Relaxed crystal structures

ZnSiAs2 (I212121), relaxed in r2SCAN+rVV10:
{"group": "I2_12_12_1", "cell": {"a": 5.537, "b": 5.616, "c": 21.817}, "sites": [["Zn", "4c", 0, 0.25, 0.0657], ["Zn", "4c", 0, 0.25, 0.8094], ["Si", "4c", 0, 0.25, 0.5605], ["Si", "4c", 0, 0.25, 0.3144], ["As", "4b", 0.25, 0.4979, 0], ["As", "8d", 0.2608, 0.991, 0.1255], ["As", "4a", 0.7687, 0, 0.25]]}

ZnSiAs2 (Pna21), relaxed in r2SCAN+rVV10:
{"group": "Pna2_1", "cell": {"a": 6.714, "b": 7.86, "c": 6.447}, "sites": [["Zn", "4a", 0.0891, 0.6237, 0], ["Si", "4a", 0.0757, 0.1264, -0.0023], ["As", "4a", 0.0722, 0.1207, 0.3655], ["As", "4a", 0.0922, 0.6292, 0.3791]]}

ZnSiAs2 (Pmc21), relaxed in r2SCAN+rVV10:
{"group": "Pmc2_1", "cell": {"a": 3.856, "b": 6.832, "c": 6.451}, "sites": [["Zn", "2a", 0, 0.3263, 0], ["Si", "2b", 0.5, 0.8422, -0.0053], ["As", "2a", 0, 0.3331, 0.3777], ["As", "2b", 0.5, 0.8395, 0.3617]]}

BeZnAs2 (Pca21), relaxed in HSEsol:
{"group": "Pca2_1", "cell": {"a": 6.923, "b": 5.412, "c": 7.248}, "sites": [["Zn", "4a", 0.1236, 0.2122, 0.858], ["Be", "4a", 0.909, 0.2622, 0.1257], ["As", "4a", 0.0985, 0.8881, 0.101], ["As", "4a", 0.9424, 0.6077, 0.8918]]}
